Relaxed structures from a DFT study of these cases:
- the reaction C6H6N* + H2O → aniline + OH* at a full inhibitor layer of aniline (bound by aniline + OH* → C6H6N* + H2O; 4.2 per nm²) on amorphous HfO2 with 6.7 OH per nm²
- H2O adsorbed on a full inhibitor layer of aniline (bound by aniline + OH* → C6H6N* + H2O; 4.2 per nm²) on amorphous HfO2 with 6.7 OH per nm²

They can include metastable forms and reference structures, such as a clean host or a free molecule. Learned potentials proposed many of the starting structures, and made any amorphous part.

A slab (C30H41Hf28N5O59), relaxed in r2SCAN+rVV10 with the first 49 atoms held:
163
Lattice="11.0452 0 0 -0.3012 10.8186 0 0 0 32.5" pbc="T T F"
H 3.936 6.808 6
O 4.147 7.473 6.655
H 0.503 1.544 7.021
H 2.618 3.776 7.005
O 1.034 0.885 7.479
O 1.971 3.436 7.627
H 6.892 8.544 7.691
O 1.544 9.102 7.869
O 9.528 8.735 8.066
Hf 3.057 7.979 8.209
H 4.377 10.627 8.22
O 2.018 6.307 8.3
O 4.565 9.685 8.312
O 6.901 8.257 8.61
Hf -0.088 9.996 8.559
O 10.165 4.413 8.75
Hf 2.333 1.742 8.914
O 4.261 1.958 8.916
Hf 1.026 4.792 8.981
H 6.879 6.044 8.958
O 9.872 0.572 9.287
O 6.962 5.309 9.578
O 7.571 2.533 9.751
Hf 8.725 8.243 9.782
O 1.72 0.124 9.932
Hf 5.617 9.168 10.042
O 1.548 3.061 10.13
Hf 8.717 4.309 10.109
O 3.958 7.954 10.117
Hf 5.618 2.347 10.356
O 9.403 6.454 10.389
O 10.53 9.066 10.431
O 5.564 0.263 10.567
Hf 8.797 1.012 10.78
O 7.66 9.826 10.836
O 0.983 5.385 10.872
O 5.046 4.194 10.951
O 6.887 7.56 10.973
O 9.74 2.813 11.216
Hf 6.206 5.764 11.69
O 1.466 8.172 11.661
Hf 0.733 10.249 11.7
Hf -0.152 6.857 11.828
Hf 0.517 3.438 11.92
O 7.726 4.499 11.956
O 4.279 2.079 12.061
O 6.846 1.814 12.203
Hf 3.387 7.977 12.179
O 5.192 9.052 12.168
O 9.984 0.178 12.238
O 1.01 1.498 12.347
O 4.179 6.125 12.353
O 2.797 10.172 12.543
Hf 5.16 0.286 12.643
O 10.272 5.035 12.578
Hf 4.045 3.954 12.811
O 9.392 8.108 12.785
Hf 7.364 8.719 12.77
O 2.072 4.04 13.159
O 6.746 6.898 13.475
Hf 7.472 3.149 13.58
O 5.801 4.338 13.618
O 6.675 10.469 13.561
O 0.448 9.909 13.713
O 0.371 6.863 13.901
Hf 10.769 1.066 13.966
O 8.844 1.734 14.25
O -0.062 3.152 14.185
O 2.999 8.108 14.27
O 4.413 0.095 14.545
Hf 10.225 5.135 14.557
Hf 10.142 8.6 14.725
O 3.871 2.848 14.83
O 8.276 4.699 14.837
Hf 2.214 10.079 14.769
O 7.935 8.741 14.883
H 5.665 5.016 14.999
O 1.567 1.24 15.072
O 6.54 1.955 15.071
Hf 1.863 3.343 15.096
O 3.22 5.27 15.214
Hf 7.924 0.181 15.251
O 9.638 10.505 15.313
Hf 7.478 6.67 15.365
Hf 1.873 6.812 15.371
O 9.487 6.814 15.597
O 0.744 5.021 15.786
O 0.934 8.63 15.841
Hf 4.844 1.49 15.917
O 5.786 5.443 15.919
O 6.018 10.783 16.623
H 7.407 3.822 16.846
N 3.043 10.693 16.866
Hf 4.13 4.858 17.006
H 3.818 10.072 17.108
H 0.791 0.642 17.163
O 8.814 0.978 17.243
O 2.515 3.48 17.155
N 6.953 7.483 17.262
N 2.733 6.683 17.428
H 3.48 7.378 17.495
H 5.963 7.393 17.464
H 6.185 10.359 17.478
H 9.563 7.986 17.578
N 5.072 2.857 17.737
H 9.2 0.292 17.818
H 8.293 1.57 17.811
H 2.179 2.882 17.837
C 7.426 3.528 17.887
H 0.468 5.423 18.03
C 2.714 0.286 18.054
C 1.383 0.73 18.065
H 9.451 4.16 18.166
C 7.517 8.345 18.164
C 8.909 8.563 18.22
H 4.367 2.525 18.399
C 6.281 2.97 18.47
C 8.581 3.716 18.641
H 6.061 5.933 18.612
C 1.944 6.873 18.591
N 5.09 5.655 18.714
C 0.774 6.132 18.79
H 5.656 8.82 19.147
C 6.723 9.033 19.114
C 0.828 1.283 19.215
H 10.847 1.635 19.186
C 9.464 9.422 19.158
H 10.542 9.528 19.19
H 4.462 0.01 19.284
C 3.432 0.358 19.263
H 3.235 8.374 19.419
C 2.326 7.798 19.565
H 2.899 4.445 19.652
C 6.344 2.575 19.812
C 0.027 6.31 19.947
C 8.634 3.324 19.975
C 4.787 5.435 20.041
C 7.287 9.903 20.038
H 10.155 5.748 20.078
C 8.662 10.12 20.063
H 5.456 2.174 20.288
C 2.862 0.886 20.413
C 1.558 1.371 20.396
C 3.61 4.759 20.413
C 7.507 2.746 20.55
H 9.535 3.471 20.558
C 1.581 7.963 20.721
H 6.569 6.364 20.808
H 6.645 10.407 20.752
H 9.104 10.793 20.787
C 0.427 7.216 20.923
C 5.651 5.847 21.072
H 3.446 0.937 21.325
H 1.117 1.8 21.287
H 1.906 8.682 21.465
H 7.521 2.447 21.591
C 3.311 4.519 21.745
H -0.165 7.35 21.821
H 2.385 4.013 21.994
C 5.35 5.593 22.4
C 4.177 4.929 22.753
H 6.039 5.921 23.171
H 3.94 4.743 23.794

A slab (C30H41Hf28N5O59), relaxed in r2SCAN+rVV10 with the first 49 atoms held:
163
Lattice="11.0452 0 0 -0.3012 10.8186 0 0 0 32.5" pbc="T T F"
H 3.936 6.808 6
O 4.147 7.473 6.655
H 0.503 1.544 7.021
H 2.618 3.776 7.005
O 1.034 0.885 7.479
O 1.971 3.436 7.627
H 6.892 8.544 7.691
O 1.544 9.102 7.869
O 9.528 8.735 8.066
Hf 3.057 7.979 8.209
H 4.377 10.627 8.22
O 2.018 6.307 8.3
O 4.565 9.685 8.312
O 6.901 8.257 8.61
Hf -0.088 9.996 8.559
O 10.165 4.413 8.75
Hf 2.333 1.742 8.914
O 4.261 1.958 8.916
Hf 1.026 4.792 8.981
H 6.879 6.044 8.958
O 9.872 0.572 9.287
O 6.962 5.309 9.578
O 7.571 2.533 9.751
Hf 8.725 8.243 9.782
O 1.72 0.124 9.932
Hf 5.617 9.168 10.042
O 1.548 3.061 10.13
Hf 8.717 4.309 10.109
O 3.958 7.954 10.117
Hf 5.618 2.347 10.356
O 9.403 6.454 10.389
O 10.53 9.066 10.431
O 5.564 0.263 10.567
Hf 8.797 1.012 10.78
O 7.66 9.826 10.836
O 0.983 5.385 10.872
O 5.046 4.194 10.951
O 6.887 7.56 10.973
O 9.74 2.813 11.216
Hf 6.206 5.764 11.69
O 1.466 8.172 11.661
Hf 0.733 10.249 11.7
Hf -0.152 6.857 11.828
Hf 0.517 3.438 11.92
O 7.726 4.499 11.956
O 4.279 2.079 12.061
O 6.846 1.814 12.203
Hf 3.387 7.977 12.179
O 5.192 9.052 12.168
O 9.973 0.191 12.256
O 1.01 1.498 12.349
O 4.183 6.131 12.36
Hf 5.159 0.293 12.644
O 10.276 5.038 12.588
O 2.789 10.178 12.566
Hf 4.045 3.953 12.813
O 9.411 8.124 12.784
Hf 7.39 8.681 12.754
O 2.075 4.041 13.156
O 6.794 6.867 13.443
O 6.701 10.457 13.502
Hf 7.48 3.165 13.571
O 5.799 4.324 13.623
O 0.433 9.922 13.724
O 0.372 6.876 13.914
Hf 10.783 1.078 13.981
O -0.044 3.157 14.204
O 8.858 1.763 14.268
O 3.038 8.083 14.278
Hf 10.202 5.158 14.569
O 4.169 10.812 14.574
O 3.869 2.803 14.804
O 8.267 4.697 14.83
Hf 10.135 8.613 14.752
Hf 2.204 10.091 14.789
O 7.95 8.779 14.873
O 6.511 1.886 14.985
H 5.729 4.886 15.034
H 4.62 8.001 14.972
O 1.591 1.232 15.077
Hf 1.874 3.361 15.104
Hf 7.919 0.161 15.15
O 3.228 5.245 15.217
Hf 7.4 6.695 15.426
Hf 1.878 6.782 15.399
O 9.629 10.559 15.383
O 9.444 6.835 15.565
O 5.363 8.003 15.624
O 0.739 5.033 15.799
O 0.962 8.636 15.834
H 5.56 8.936 15.817
Hf 4.843 1.481 15.903
O 5.844 5.294 15.966
H 7.536 3.426 16.68
O 6.198 10.763 16.661
N 3.098 10.684 16.866
Hf 4.18 4.832 17.04
H 3.849 10.03 17.099
H 0.849 0.613 17.222
O 2.552 3.46 17.152
N 2.787 6.676 17.424
N 7.203 7.311 17.444
H 3.538 7.372 17.455
H 6.417 10.409 17.543
H 6.206 7.306 17.639
N 5.126 2.795 17.704
C 7.555 3.203 17.737
H 9.81 7.847 17.711
H 2.219 2.858 17.834
H 9.648 3.617 17.912
C 2.796 0.283 18.072
C 1.466 0.722 18.104
H 0.551 5.393 18.088
C 7.772 8.246 18.276
C 9.158 8.47 18.311
H 4.434 2.5 18.397
C 6.372 2.862 18.399
C 8.745 3.326 18.443
C 2.036 6.85 18.617
H 6.096 5.787 18.654
N 5.113 5.55 18.77
C 0.883 6.093 18.845
C 6.965 9.016 19.148
H 5.897 8.802 19.19
C 9.703 9.407 19.173
H -0.266 9.523 19.197
H 4.574 0.017 19.262
C 3.541 0.36 19.261
C 0.932 1.278 19.262
H 10.943 1.602 19.253
H 3.347 8.347 19.422
C 2.447 7.763 19.589
C 6.421 2.627 19.776
C 8.784 3.107 19.817
H 2.936 4.37 19.765
C 0.177 6.242 20.032
C 7.524 9.959 20.002
C 8.898 10.169 20.017
C 4.808 5.399 20.109
H 10.317 5.665 20.183
H 5.504 2.4 20.31
C 2.994 0.894 20.42
C 1.688 1.376 20.424
H 9.709 3.225 20.369
C 7.613 2.753 20.475
C 3.636 4.737 20.512
H 9.635 0.08 20.687
H 6.88 10.527 20.665
H 6.587 6.375 20.823
C 1.742 7.9 20.775
C 0.604 7.136 21.006
C 5.671 5.868 21.114
H 3.596 0.95 21.32
H 1.264 1.805 21.324
H 7.617 2.594 21.547
H 2.087 8.607 21.52
C 3.335 4.568 21.854
H 0.046 7.25 21.927
H 2.412 4.069 22.13
C 5.369 5.684 22.454
C 4.198 5.036 22.84
H 6.055 6.055 23.207
H 3.961 4.903 23.888

A slab (C30H39Hf28N5O58), relaxed in r2SCAN+rVV10 with the first 49 atoms held:
160
Lattice="11.0452 0 0 -0.3012 10.8186 0 0 0 32.5" pbc="T T F"
H 3.936 6.808 6
O 4.147 7.473 6.655
H 0.503 1.544 7.021
H 2.618 3.776 7.005
O 1.034 0.885 7.479
O 1.971 3.436 7.627
H 6.892 8.544 7.691
O 1.544 9.102 7.869
O 9.528 8.735 8.066
Hf 3.057 7.979 8.209
H 4.377 10.627 8.22
O 2.018 6.307 8.3
O 4.565 9.685 8.312
O 6.901 8.257 8.61
Hf -0.088 9.996 8.559
O 10.165 4.413 8.75
Hf 2.333 1.742 8.914
O 4.261 1.958 8.916
Hf 1.026 4.792 8.981
H 6.879 6.044 8.958
O 9.872 0.572 9.287
O 6.962 5.309 9.578
O 7.571 2.533 9.751
Hf 8.725 8.243 9.782
O 1.72 0.124 9.932
Hf 5.617 9.168 10.042
O 1.548 3.061 10.13
Hf 8.717 4.309 10.109
O 3.958 7.954 10.117
Hf 5.618 2.347 10.356
O 9.403 6.454 10.389
O 10.53 9.066 10.431
O 5.564 0.263 10.567
Hf 8.797 1.012 10.78
O 7.66 9.826 10.836
O 0.983 5.385 10.872
O 5.046 4.194 10.951
O 6.887 7.56 10.973
O 9.74 2.813 11.216
Hf 6.206 5.764 11.69
O 1.466 8.172 11.661
Hf 0.733 10.249 11.7
Hf -0.152 6.857 11.828
Hf 0.517 3.438 11.92
O 7.726 4.499 11.956
O 4.279 2.079 12.061
O 6.846 1.814 12.203
Hf 3.387 7.977 12.179
O 5.192 9.052 12.168
O 9.972 0.192 12.255
O 4.176 6.129 12.347
O 1.009 1.496 12.351
Hf 5.155 0.294 12.642
O 10.275 5.038 12.586
O 2.79 10.185 12.558
Hf 4.044 3.957 12.806
O 9.397 8.113 12.81
Hf 7.368 8.667 12.772
O 2.07 4.054 13.145
O 6.753 6.871 13.478
O 6.704 10.455 13.505
Hf 7.468 3.168 13.568
O 5.801 4.34 13.613
O 0.433 9.921 13.721
O 0.39 6.86 13.902
Hf 10.771 1.072 13.978
O -0.051 3.152 14.183
O 8.845 1.766 14.294
O 3.007 8.098 14.266
O 4.467 0.03 14.564
Hf 10.246 5.148 14.569
O 3.866 2.808 14.736
O 8.291 4.713 14.836
Hf 10.154 8.614 14.758
Hf 2.224 10.073 14.766
O 7.89 8.724 14.92
O 6.494 1.908 14.971
H 5.663 5.026 15.017
O 1.569 1.23 15.076
Hf 1.876 3.341 15.078
Hf 7.877 0.175 15.161
O 3.218 5.24 15.219
Hf 7.513 6.65 15.43
Hf 1.893 6.799 15.375
O 9.594 10.539 15.363
O 9.528 6.835 15.59
O 0.764 5.002 15.804
O 0.953 8.644 15.828
Hf 4.817 1.518 15.887
O 5.798 5.442 15.933
O 6.505 0.127 16.725
H 7.61 3.608 16.743
N 3.089 10.705 16.841
Hf 4.148 4.898 17.034
O 2.655 3.356 17.083
H 8.54 9.325 17.065
H 3.865 10.08 17.072
H 0.816 0.574 17.239
N 2.762 6.704 17.418
N 7.266 7.035 17.491
H 3.369 7.521 17.523
H 6.366 10.404 17.507
N 5.185 2.893 17.658
H 2.277 2.838 17.808
C 7.606 3.296 17.779
C 2.795 0.32 18.042
H 6.705 6.321 17.954
C 1.451 0.714 18.104
H 9.692 3.691 18.055
C 8.42 9.082 18.11
H 4.476 2.566 18.319
C 6.409 2.89 18.375
H 1.243 4.698 18.372
C 7.829 7.854 18.449
C 8.778 3.336 18.524
C 1.847 6.754 18.516
H 9.56 0.112 18.759
C 1.143 5.622 18.924
H 5.17 8.053 18.874
H 2.175 8.838 18.881
N 4.732 5.421 18.968
C 8.843 9.982 19.076
H 4.602 0.117 19.178
C 3.566 0.44 19.208
C 1.651 7.95 19.206
C 0.942 1.284 19.266
H 10.954 1.606 19.282
H 5.134 4.591 19.399
C 6.423 2.519 19.725
C 7.785 7.532 19.819
C 4.765 7.712 19.822
C 8.783 2.96 19.865
C 0.307 5.687 20.032
C 4.507 6.349 19.992
H 7.374 6.573 20.117
H 5.497 2.214 20.201
H 10.816 4.799 20.343
C 0.817 8.009 20.309
C 3.038 0.968 20.377
C 1.725 1.424 20.408
H 9.694 2.999 20.449
C 8.722 9.679 20.426
C 7.6 2.547 20.46
C 0.148 6.869 20.738
C 8.208 8.434 20.781
H 0.692 8.951 20.829
H 4.885 9.635 20.753
C 4.61 8.596 20.881
C 4.051 5.915 21.246
H 9.04 10.387 21.183
H 3.657 1.028 21.266
H 1.313 1.863 21.308
H 3.822 4.861 21.378
H 7.586 2.254 21.503
H 10.541 6.908 21.601
H 8.124 8.161 21.827
C 4.157 8.157 22.116
C 3.87 6.806 22.29
H 4.039 8.854 22.937
H 3.506 6.446 23.245

A slab (C24H34Hf28N4O59), relaxed in r2SCAN+rVV10 with the first 49 atoms held:
149
Lattice="11.0452 0 0 -0.3012 10.8186 0 0 0 32.5" pbc="T T F"
H 3.936 6.808 6
O 4.147 7.473 6.655
H 0.503 1.544 7.021
H 2.618 3.776 7.005
O 1.034 0.885 7.479
O 1.971 3.436 7.627
H 6.892 8.544 7.691
O 1.544 9.102 7.869
O 9.528 8.735 8.066
Hf 3.057 7.979 8.209
H 4.377 10.627 8.22
O 2.018 6.307 8.3
O 4.565 9.685 8.312
O 6.901 8.257 8.61
Hf -0.088 9.996 8.559
O 10.165 4.413 8.75
Hf 2.333 1.742 8.914
O 4.261 1.958 8.916
Hf 1.026 4.792 8.981
H 6.879 6.044 8.958
O 9.872 0.572 9.287
O 6.962 5.309 9.578
O 7.571 2.533 9.751
Hf 8.725 8.243 9.782
O 1.72 0.124 9.932
Hf 5.617 9.168 10.042
O 1.548 3.061 10.13
Hf 8.717 4.309 10.109
O 3.958 7.954 10.117
Hf 5.618 2.347 10.356
O 9.403 6.454 10.389
O 10.53 9.066 10.431
O 5.564 0.263 10.567
Hf 8.797 1.012 10.78
O 7.66 9.826 10.836
O 0.983 5.385 10.872
O 5.046 4.194 10.951
O 6.887 7.56 10.973
O 9.74 2.813 11.216
Hf 6.206 5.764 11.69
O 1.466 8.172 11.661
Hf 0.733 10.249 11.7
Hf -0.152 6.857 11.828
Hf 0.517 3.438 11.92
O 7.726 4.499 11.956
O 4.279 2.079 12.061
O 6.846 1.814 12.203
Hf 3.387 7.977 12.179
O 5.192 9.052 12.168
O 9.959 0.184 12.265
O 0.999 1.497 12.347
O 4.196 6.134 12.363
O 2.789 10.172 12.543
Hf 5.138 0.29 12.636
O 10.288 5.045 12.605
Hf 7.407 8.736 12.727
Hf 4.054 3.947 12.827
O 9.407 8.115 12.765
O 2.081 4.047 13.16
O 6.799 6.886 13.442
O 6.693 10.482 13.479
Hf 7.489 3.162 13.573
O 5.812 4.335 13.62
O 0.433 9.924 13.726
O 0.341 6.896 13.944
Hf 10.787 1.081 13.996
O -0.043 3.169 14.212
O 8.864 1.765 14.267
O 3.024 8.091 14.283
O 4.445 0.029 14.551
Hf 10.202 5.18 14.591
O 3.88 2.799 14.792
O 8.262 4.714 14.794
Hf 10.137 8.608 14.752
O 7.977 8.81 14.814
Hf 2.211 10.076 14.786
O 6.541 1.928 15.031
Hf 7.903 0.168 15.138
O 1.588 1.243 15.073
Hf 1.885 3.36 15.11
H 5.786 4.806 15.105
O 3.246 5.252 15.256
Hf 7.321 6.725 15.316
Hf 1.901 6.803 15.418
O 9.631 10.559 15.407
O 9.367 6.861 15.624
H 5.032 7.902 15.587
O 0.751 5.046 15.802
O 0.953 8.641 15.847
Hf 4.856 1.464 15.903
O 5.906 5.253 16.01
O 5.845 7.945 16.112
H 5.958 9.761 16.621
O 6.15 10.729 16.6
H 7.557 3.467 16.755
N 3.055 10.702 16.855
H 0.692 0.255 17.113
Hf 4.185 4.87 17.079
H 3.794 10.057 17.149
O 2.583 3.445 17.152
N 2.85 6.737 17.437
H 3.544 7.485 17.527
N 5.129 2.817 17.712
C 7.562 3.176 17.796
H 2.252 2.885 17.865
C 2.646 0.277 18.017
C 1.262 0.484 18.002
H 9.661 3.522 18.026
H 0.887 5.058 18.139
H 5.755 7.842 18.235
H 4.42 2.479 18.368
C 6.363 2.81 18.419
C 8.743 3.219 18.524
C 1.972 6.865 18.556
C 0.98 5.91 18.799
N 4.89 5.446 18.95
C 0.607 0.947 19.137
H 10.578 1.083 19.102
C 3.334 0.508 19.219
H 2.843 8.7 19.249
H 4.398 0.296 19.261
C 5.475 7.782 19.279
C 2.064 7.965 19.409
H 5.142 4.616 19.483
H 5.999 9.815 19.694
C 6.392 2.479 19.779
C 5.016 6.557 19.784
C 8.763 2.898 19.878
C 0.096 6.075 19.859
H 10.364 5.336 20.021
C 5.607 8.89 20.107
C 1.303 1.209 20.312
H 5.469 2.198 20.278
C 2.672 0.965 20.351
H 9.686 2.947 20.441
C 7.579 2.525 20.5
C 1.185 8.12 20.468
C 0.19 7.177 20.7
H 1.284 8.988 21.111
H 0.785 1.569 21.193
C 4.71 6.482 21.151
H 3.229 1.123 21.268
H 10.54 7.299 21.521
C 5.276 8.81 21.454
H 7.572 2.274 21.554
H 4.345 5.544 21.556
C 4.832 7.594 21.969
H 5.379 9.674 22.1
H 4.573 7.514 23.018

A slab (C24H34Hf28N4O59), relaxed in r2SCAN+rVV10 with the first 49 atoms held:
149
Lattice="11.0452 0 0 -0.3012 10.8186 0 0 0 32.5" pbc="T T F"
H 3.936 6.808 6
O 4.146 7.474 6.655
H 0.503 1.544 7.021
H 2.618 3.776 7.005
O 1.034 0.885 7.479
O 1.971 3.436 7.627
H 6.892 8.544 7.691
O 1.544 9.102 7.87
O 9.528 8.735 8.066
Hf 3.057 7.979 8.209
H 4.377 10.627 8.22
O 2.018 6.307 8.3
O 4.565 9.685 8.312
O 6.901 8.256 8.61
Hf -0.088 9.996 8.558
O 10.165 4.413 8.75
Hf 2.333 1.742 8.914
O 4.261 1.958 8.916
Hf 1.026 4.792 8.981
H 6.879 6.044 8.958
O 9.872 0.572 9.287
O 6.962 5.309 9.578
O 7.57 2.533 9.751
Hf 8.725 8.243 9.782
O 1.72 0.124 9.932
Hf 5.617 9.168 10.042
O 1.548 3.061 10.13
Hf 8.717 4.309 10.109
O 3.958 7.954 10.117
Hf 5.618 2.347 10.356
O 9.403 6.454 10.39
O 10.53 9.066 10.431
O 5.564 0.263 10.567
Hf 8.797 1.012 10.78
O 7.66 9.826 10.836
O 0.983 5.385 10.872
O 5.046 4.194 10.951
O 6.887 7.56 10.973
O 9.74 2.813 11.216
Hf 6.206 5.764 11.69
O 1.466 8.172 11.661
Hf 0.732 10.249 11.7
Hf -0.152 6.857 11.828
Hf 0.517 3.438 11.92
O 7.726 4.499 11.956
O 4.279 2.08 12.061
O 6.846 1.814 12.203
Hf 3.387 7.977 12.179
O 5.192 9.052 12.168
O 9.968 0.188 12.263
O 1.004 1.498 12.351
O 4.186 6.131 12.35
Hf 5.148 0.293 12.639
O 10.284 5.043 12.601
O 2.792 10.185 12.561
Hf 7.388 8.711 12.745
Hf 4.045 3.957 12.807
O 9.401 8.11 12.78
O 2.071 4.061 13.151
O 6.757 6.893 13.469
O 6.695 10.476 13.485
Hf 7.483 3.16 13.57
O 5.807 4.331 13.605
O 0.431 9.92 13.728
O 0.351 6.887 13.939
Hf 10.788 1.073 13.995
O -0.048 3.16 14.205
O 8.857 1.752 14.283
O 2.988 8.086 14.256
O 4.487 0 14.574
Hf 10.212 5.169 14.587
O 3.864 2.81 14.734
O 8.282 4.677 14.821
Hf 10.134 8.601 14.754
O 7.94 8.793 14.837
Hf 2.223 10.059 14.778
O 6.499 1.902 14.981
Hf 7.899 0.166 15.145
O 1.591 1.239 15.073
Hf 1.874 3.366 15.093
H 5.752 4.811 15.079
O 3.228 5.236 15.253
Hf 7.365 6.685 15.365
Hf 1.908 6.802 15.409
O 9.616 10.549 15.404
O 9.404 6.845 15.616
O 0.75 5.029 15.81
O 0.955 8.642 15.847
Hf 4.801 1.515 15.861
O 5.886 5.239 15.989
H 7.589 3.476 16.719
O 6.305 7.68 16.725
H 6.382 8.64 16.785
N 3.095 10.71 16.842
O 6.282 10.812 16.764
H 0.757 0.316 17.144
O 2.644 3.379 17.11
Hf 4.188 4.88 17.078
H 3.871 10.09 17.093
N 2.868 6.735 17.431
H 3.547 7.497 17.519
H 6.833 0.232 17.664
N 5.175 2.797 17.682
H 2.279 2.868 17.843
C 7.603 3.164 17.753
C 2.72 0.268 18.023
C 1.34 0.507 18.034
H 9.7 3.518 17.977
H 1.014 4.95 18.177
H 4.466 2.474 18.345
C 6.408 2.782 18.378
C 8.789 3.195 18.474
C 1.957 6.849 18.524
C 1.036 5.834 18.798
H 5.718 7.74 18.813
N 4.737 5.305 19.034
H 2.671 8.772 19.136
H 4.487 0.211 19.243
C 3.427 0.448 19.222
C 0.712 0.953 19.19
H 10.686 1.112 19.173
C 1.948 7.991 19.323
H 5.027 4.446 19.496
C 6.451 2.412 19.73
C 8.82 2.846 19.822
C 0.126 5.979 19.84
C 5.217 7.577 19.76
H 10.449 5.193 20.026
C 4.674 6.311 20.007
H 5.533 2.122 20.231
C 2.792 0.887 20.377
C 1.429 1.163 20.364
C 7.644 2.449 20.443
H 9.746 2.891 20.381
C 1.047 8.126 20.366
H 5.61 9.537 20.533
C 0.125 7.12 20.632
C 5.156 8.57 20.73
H 1.075 9.024 20.972
H 3.364 1.002 21.291
H 0.93 1.505 21.263
C 4.087 6.069 21.257
H 10.457 7.224 21.44
H 7.647 2.175 21.491
H 3.649 5.095 21.45
C 4.553 8.329 21.959
C 4.024 7.067 22.216
H 4.508 9.105 22.713
H 3.55 6.863 23.169
